Relaxed structures: I4/m Hf5Te4(100) on P63/mmc BN(0001)

2 cells of Hf5Te4(100) on 15 of BN(0001), with [001] along [11-20]; the film is strained by +1.6% and −0.5% in the plane and −0.6% along its normal. The learned potential PET-MAD placed the film on the substrate, for up to three pairs of terminations. DFT then relaxed up to 6 Å on each side of the interface, with the rest of the substrate held and the rest of the film rigid, and the same atoms of each slab alone.

The interface (90 B, 30 Hf, 90 N and 24 Te atoms), relaxed in r2SCAN+rVV10:
234
Lattice="-7.5069 0 0 3.7534 -10.8352 0 0 0 50.4" pbc="T T F"
N -2.486 -10.113 6.904
N 0.016 -10.113 6.904
N 2.519 -10.113 6.904
B -3.737 -9.39 6.904
B -1.235 -9.39 6.904
B 1.268 -9.39 6.904
N -3.737 -7.946 6.904
N -1.235 -7.946 6.904
N 1.268 -7.946 6.904
B -4.988 -7.223 6.904
B -2.486 -7.223 6.904
B 0.017 -7.223 6.904
N -4.988 -5.779 6.904
N -2.486 -5.779 6.904
N 0.016 -5.779 6.904
B -3.737 -5.056 6.904
B -1.235 -5.056 6.904
B 1.268 -5.056 6.904
N -6.239 -3.611 6.904
N -3.737 -3.611 6.904
N -1.235 -3.611 6.904
B -4.988 -2.889 6.904
B -2.486 -2.889 6.904
B 0.017 -2.889 6.904
N -4.988 -1.444 6.904
N -2.486 -1.444 6.904
N 0.016 -1.444 6.904
B -6.239 -0.722 6.904
B -3.737 -0.722 6.904
B -1.234 -0.722 6.904
B -2.512 -10.122 10.227
B -0.01 -10.122 10.227
B 2.493 -10.122 10.227
N -3.763 -9.4 10.227
N -1.261 -9.4 10.227
N 1.241 -9.4 10.227
B -3.763 -7.955 10.227
B -1.261 -7.955 10.227
B 1.242 -7.955 10.227
N -2.512 -7.233 10.227
N -0.01 -7.233 10.227
N 2.493 -7.233 10.227
B -5.014 -5.788 10.227
B -2.512 -5.788 10.227
B -0.01 -5.788 10.227
N -3.763 -5.066 10.227
N -1.261 -5.066 10.227
N 1.241 -5.066 10.227
B -3.763 -3.621 10.227
B -1.261 -3.621 10.227
B 1.242 -3.621 10.227
N -5.014 -2.898 10.227
N -2.512 -2.898 10.227
N -0.01 -2.898 10.227
B -5.014 -1.454 10.227
B -2.512 -1.454 10.227
B -0.01 -1.454 10.227
N -6.266 -0.732 10.227
N -3.763 -0.732 10.227
N -1.261 -0.732 10.227
N -2.502 -10.113 13.596
N 0 -10.113 13.596
N 2.502 -10.113 13.596
B -3.753 -9.39 13.596
B -1.251 -9.39 13.596
B 1.251 -9.39 13.596
N -3.753 -7.946 13.596
N -1.251 -7.946 13.596
N 1.251 -7.946 13.596
B -2.502 -7.223 13.596
B 0 -7.223 13.596
B 2.502 -7.223 13.596
N -5.005 -5.779 13.596
N -2.502 -5.779 13.596
N 0 -5.779 13.596
B -3.753 -5.056 13.596
B -1.251 -5.056 13.596
B 1.251 -5.056 13.596
N -3.753 -3.612 13.596
N -1.251 -3.612 13.596
N 1.251 -3.612 13.596
B -5.005 -2.889 13.596
B -2.502 -2.889 13.596
B 0 -2.889 13.596
N -5.005 -1.445 13.596
N -2.502 -1.445 13.596
N 0 -1.445 13.596
B -6.256 -0.722 13.596
B -3.753 -0.722 13.596
B -1.251 -0.722 13.596
B -2.502 -10.113 16.831
B 0 -10.113 16.831
B 2.502 -10.113 16.831
N -3.753 -9.39 16.831
N -1.251 -9.39 16.831
N 1.251 -9.39 16.831
B -3.753 -7.946 16.831
B -1.251 -7.946 16.831
B 1.251 -7.946 16.831
N -2.502 -7.223 16.831
N 0 -7.223 16.831
N 2.502 -7.223 16.831
B -5.005 -5.779 16.831
B -2.502 -5.779 16.831
B 0 -5.779 16.831
N -3.753 -5.056 16.831
N -1.251 -5.056 16.831
N 1.251 -5.056 16.831
B -3.753 -3.612 16.831
B -1.251 -3.612 16.831
B 1.251 -3.612 16.831
N -5.005 -2.889 16.831
N -2.502 -2.889 16.831
N 0 -2.889 16.831
B -5.005 -1.445 16.831
B -2.502 -1.445 16.831
B 0 -1.445 16.831
N -6.256 -0.722 16.831
N -3.753 -0.722 16.831
N -1.251 -0.722 16.831
N -6.253 -3.607 20.146
N -3.751 -3.607 20.145
N -1.248 -3.607 20.145
B -5.002 -2.884 20.145
B -2.499 -2.884 20.145
B 0.003 -2.884 20.145
N -5.002 -1.44 20.147
N -2.499 -1.439 20.146
N 0.003 -1.439 20.146
N -2.499 -10.108 20.164
N 0.003 -10.108 20.164
N 2.505 -10.108 20.164
B -3.751 -9.385 20.168
B -1.248 -9.385 20.168
B 1.254 -9.385 20.168
N -3.751 -7.941 20.174
N -1.248 -7.94 20.174
N 1.254 -7.941 20.174
B -5.002 -7.218 20.172
B -2.499 -7.218 20.171
B 0.003 -7.218 20.171
N -5.002 -5.774 20.163
N -2.5 -5.773 20.163
N 0.003 -5.773 20.163
B -3.751 -5.051 20.157
B -1.249 -5.051 20.156
B 1.254 -5.051 20.157
B -6.253 -0.717 20.153
B -3.751 -0.717 20.152
B -1.248 -0.717 20.152
B -3.76 -3.603 23.425
B -1.258 -3.603 23.414
B 1.244 -3.603 23.425
N -5.011 -2.881 23.417
N -2.509 -2.882 23.381
N -0.007 -2.881 23.386
B -5.011 -1.436 23.427
B -2.509 -1.436 23.414
B -0.006 -1.436 23.416
N -6.262 -0.713 23.438
N -3.76 -0.714 23.44
N -1.257 -0.715 23.441
B -2.509 -10.105 23.491
B -0.006 -10.105 23.493
B 2.496 -10.106 23.493
N -3.76 -9.383 23.516
N -1.257 -9.382 23.518
N 1.245 -9.383 23.518
B -3.76 -7.938 23.532
B -1.257 -7.938 23.533
B 1.245 -7.938 23.532
N -2.509 -7.215 23.535
N -0.006 -7.215 23.535
N 2.496 -7.215 23.533
B -5.011 -5.771 23.497
B -2.509 -5.771 23.503
B -0.006 -5.771 23.503
N -3.76 -5.048 23.479
N -1.257 -5.047 23.488
N 1.245 -5.048 23.476
Te -3.058 -2.466 26.796
Te 0.701 -2.444 26.8
Hf -4.942 -4.274 27.968
Hf -1.17 -4.27 27.966
Hf -4.919 -1.173 28.591
Hf -1.184 -1.177 28.589
Te -3.052 -6.088 29.197
Te 0.699 -6.095 29.206
Hf -3.057 -3.027 29.869
Hf 0.698 -3.023 29.87
Te -3.05 -10.727 30.326
Te 0.706 -10.726 30.334
Hf -4.931 -5.135 31.24
Hf -1.182 -5.135 31.242
Hf -4.931 -1.58 31.812
Hf -1.175 -1.582 31.813
Te -1.179 -7.898 32.088
Te 2.575 -7.898 32.088
Te -3.059 -3.598 32.854
Te 0.695 -3.598 32.854
Hf -3.059 -9.869 33.082
Hf 0.695 -9.869 33.082
Hf -3.059 -6.4 33.693
Hf 0.695 -6.4 33.693
Te -4.935 -0.675 34.557
Te -1.182 -0.675 34.557
Hf -1.182 -8.457 35.109
Hf 2.571 -8.457 35.109
Te -4.935 -5.404 35.661
Te -1.182 -5.404 35.661
Hf -3.059 -10.514 36.524
Hf 0.695 -10.514 36.524
Hf -3.059 -7.045 37.135
Hf 0.695 -7.045 37.135
Te -3.058 -2.48 37.363
Te 0.695 -2.48 37.363
Te -1.182 -9.005 38.134
Te 2.571 -9.005 38.134
Hf -4.934 -4.485 38.396
Hf -1.18 -4.485 38.396
Hf -4.934 -0.943 38.992
Hf -1.181 -0.943 38.992
Te -3.058 -6.173 39.904
Te 0.695 -6.173 39.904
Hf -3.06 -3.029 40.346
Hf 0.693 -3.029 40.346
Te -3.058 -10.829 41.037
Te 0.696 -10.829 41.037
Hf -4.936 -4.863 41.657
Hf -1.182 -4.863 41.657
Hf -4.936 -1.817 42.248
Hf -1.183 -1.817 42.248
Te -3.058 -3.623 43.492
Te 0.696 -3.623 43.492

The strained slab of I4/m Hf5Te4(100) alone (30 Hf and 24 Te atoms), relaxed in r2SCAN+rVV10:
54
Lattice="-7.5069 0 0 3.7534 -10.8352 0 0 0 30.24" pbc="T T F"
Te -3.051 -2.457 6.771
Te 0.702 -2.457 6.771
Hf -4.929 -4.256 7.987
Hf -1.176 -4.256 7.987
Hf -4.925 -1.183 8.589
Hf -1.172 -1.183 8.589
Te -3.05 -6.084 9.218
Te 0.704 -6.084 9.218
Hf -3.052 -3.016 9.879
Hf 0.701 -3.016 9.879
Te -3.046 -10.727 10.336
Te 0.708 -10.727 10.336
Hf -4.929 -5.128 11.253
Hf -1.175 -5.128 11.253
Hf -4.926 -1.572 11.823
Hf -1.173 -1.572 11.823
Te -1.174 -7.891 12.097
Te 2.58 -7.891 12.097
Te -3.054 -3.591 12.866
Te 0.7 -3.591 12.866
Hf -3.053 -9.862 13.094
Hf 0.7 -9.862 13.094
Hf -3.054 -6.393 13.705
Hf 0.7 -6.393 13.705
Te -4.93 -0.667 14.568
Te -1.177 -0.667 14.568
Hf -1.177 -8.45 15.12
Hf 2.577 -8.45 15.12
Te -4.93 -5.397 15.672
Te -1.177 -5.397 15.672
Hf -3.054 -10.506 16.535
Hf 0.7 -10.506 16.535
Hf -3.054 -7.038 17.146
Hf 0.7 -7.038 17.146
Te -3.053 -2.473 17.374
Te 0.7 -2.473 17.374
Te -1.177 -8.997 18.145
Te 2.576 -8.997 18.145
Hf -4.928 -4.478 18.407
Hf -1.175 -4.478 18.407
Hf -4.929 -0.936 19.003
Hf -1.176 -0.936 19.003
Te -3.053 -6.165 19.915
Te 0.7 -6.165 19.915
Hf -3.055 -3.021 20.358
Hf 0.698 -3.021 20.358
Te -3.053 -10.821 21.048
Te 0.701 -10.821 21.048
Hf -4.93 -4.856 21.669
Hf -1.177 -4.856 21.669
Hf -4.931 -1.809 22.259
Hf -1.178 -1.809 22.259
Te -3.053 -3.616 23.504
Te 0.701 -3.616 23.504
